Relaxed structures: Fm-3m LuS(100) on I4/mcm Fe2B(211)

4 cells of LuS(100) on 2 of Fe2B(211), with [01-1] along [11-3]; the film is strained by −0.9% and −3.5% in the plane and +0.4% along its normal. The learned potential PET-MAD placed the film on the substrate, for up to three pairs of terminations. DFT then relaxed up to 6 Å on each side of the interface, with the rest of the substrate held and the rest of the film rigid, and the same atoms of each slab alone.

The interface (24 B, 48 Fe, 20 Lu and 20 S atoms), relaxed in r2SCAN+rVV10:
112
Lattice="3.2133 6.5392 0 -5.1227 6.5392 0 0 0 38.4" pbc="T T F"
B 0.652 2.9 7.052
B -0.303 9.439 7.052
Fe -1.396 5.917 7.218
Fe 2.772 5.917 7.218
Fe -1.432 3.228 7.55
Fe -3.458 7.59 7.554
Fe 0.71 7.59 7.554
Fe -2.387 9.767 7.55
Fe -3.495 4.901 7.887
Fe 0.673 4.901 7.887
B -0.419 1.378 8.053
B -1.374 7.918 8.053
B -2.445 6.396 9.053
B 1.723 6.396 9.053
Fe 0.63 2.874 9.219
Fe -0.324 9.413 9.219
Fe -1.432 4.546 9.556
Fe -4.529 6.723 9.552
Fe -0.361 6.723 9.552
Fe -2.387 11.086 9.556
Fe -2.423 8.396 9.888
Fe 1.745 8.396 9.888
B -3.516 4.874 10.054
B 0.652 4.874 10.054
B -0.419 3.352 11.055
B -1.374 9.892 11.055
Fe -2.467 6.369 11.221
Fe 1.701 6.369 11.221
Fe 0.594 1.503 11.557
Fe -2.503 3.68 11.553
Fe 1.665 3.68 11.553
Fe -0.361 8.042 11.557
Fe -0.398 5.353 11.889
Fe -1.352 11.892 11.889
B -2.445 8.37 12.055
B 1.723 8.37 12.055
B -3.516 6.848 13.056
B 0.652 6.848 13.056
Fe -0.429 3.334 13.227
Fe -1.388 9.877 13.229
Fe -0.484 0.655 13.535
Fe -2.472 4.997 13.545
Fe 1.693 4.994 13.547
Fe -1.435 7.199 13.548
Fe -3.483 8.843 13.863
Fe 0.679 8.848 13.866
B -0.375 5.373 14.014
B -1.308 11.933 13.996
B -1.499 3.778 15.057
B -2.463 10.293 15.074
Fe -3.538 6.86 15.27
Fe 0.629 6.852 15.257
Fe 0.585 4.174 15.55
Fe -0.374 10.698 15.537
Fe -0.415 1.916 15.559
Fe -1.359 8.468 15.59
Fe -1.461 5.816 15.809
Fe 2.697 5.781 15.771
B -3.401 8.93 15.969
B 0.735 8.905 15.998
Fe -1.504 3.796 17.177
B -0.492 7.179 17.247
B -4.652 7.105 17.286
Fe -2.489 10.338 17.253
Fe 1.618 7.657 17.545
Fe -3.535 5.343 17.567
Fe -2.576 7.655 17.561
Fe 0.521 2.61 17.71
Fe 0.602 5.325 17.663
B 2.661 5.791 17.776
Fe -0.407 9.281 17.829
B -1.471 5.816 17.884
Lu -1.495 4.056 19.836
Lu -0.004 7.254 19.825
Lu -1.645 12.274 20.028
Lu -3.228 9.021 20.106
S -0.732 9.77 20.647
S -0.655 1.62 20.689
S 0.968 4.911 20.747
S -2.393 6.513 20.799
Lu -0.606 1.616 23.341
S -1.491 4.066 23.316
S 0.118 7.339 23.317
S -3.247 8.977 23.271
Lu -0.76 9.786 23.332
S -1.641 12.238 23.289
Lu 0.994 4.885 23.367
Lu -2.372 6.526 23.39
S -0.611 1.614 26.05
Lu -1.49 4.066 26.05
S 0.995 4.884 26.05
S -2.369 6.518 26.05
Lu 0.116 7.336 26.05
Lu -3.248 8.971 26.05
S -0.763 9.788 26.05
Lu -1.642 12.24 26.05
S -1.491 4.067 28.688
S 0.115 7.336 28.688
S -3.249 8.971 28.688
S -1.643 12.241 28.688
Lu -0.612 1.614 28.763
Lu 0.995 4.883 28.763
Lu -2.37 6.518 28.763
Lu -0.763 9.788 28.763
Lu -1.49 4.064 31.256
Lu 0.117 7.334 31.256
Lu -3.248 8.968 31.256
Lu -1.641 12.238 31.256
S -0.611 1.613 31.617
S 0.996 4.882 31.617
S -2.369 6.517 31.617
S -0.762 9.787 31.617

The strained slab of Fm-3m LuS(100) alone (20 Lu and 20 S atoms), relaxed in r2SCAN+rVV10:
40
Lattice="3.2133 6.5392 0 -5.1227 6.5392 0 0 0 25.6" pbc="T T F"
S -0.572 1.63 7.197
S 1.034 4.899 7.197
S -2.33 6.534 7.197
S -0.724 9.804 7.197
Lu -1.451 4.082 7.63
Lu 0.156 7.351 7.63
Lu -3.209 8.986 7.63
Lu -1.603 12.256 7.63
Lu -0.573 1.63 9.993
Lu 1.034 4.9 9.993
Lu -2.331 6.535 9.993
Lu -0.724 9.804 9.993
S -1.452 4.082 10.189
S 0.155 7.352 10.189
S -3.21 8.987 10.189
S -1.603 12.256 10.189
S -0.573 1.631 12.802
Lu -1.452 4.083 12.802
S 1.034 4.9 12.802
S -2.331 6.535 12.802
Lu 0.155 7.353 12.802
Lu -3.21 8.987 12.802
S -0.724 9.805 12.802
Lu -1.603 12.257 12.802
S -1.453 4.083 15.44
S 0.154 7.353 15.44
S -3.211 8.988 15.44
S -1.604 12.257 15.44
Lu -0.573 1.63 15.516
Lu 1.033 4.9 15.516
Lu -2.331 6.535 15.516
Lu -0.725 9.804 15.516
Lu -1.451 4.081 18.008
Lu 0.155 7.35 18.008
Lu -3.209 8.985 18.008
Lu -1.603 12.255 18.008
S -0.572 1.629 18.369
S 1.035 4.899 18.369
S -2.33 6.534 18.369
S -0.723 9.803 18.369
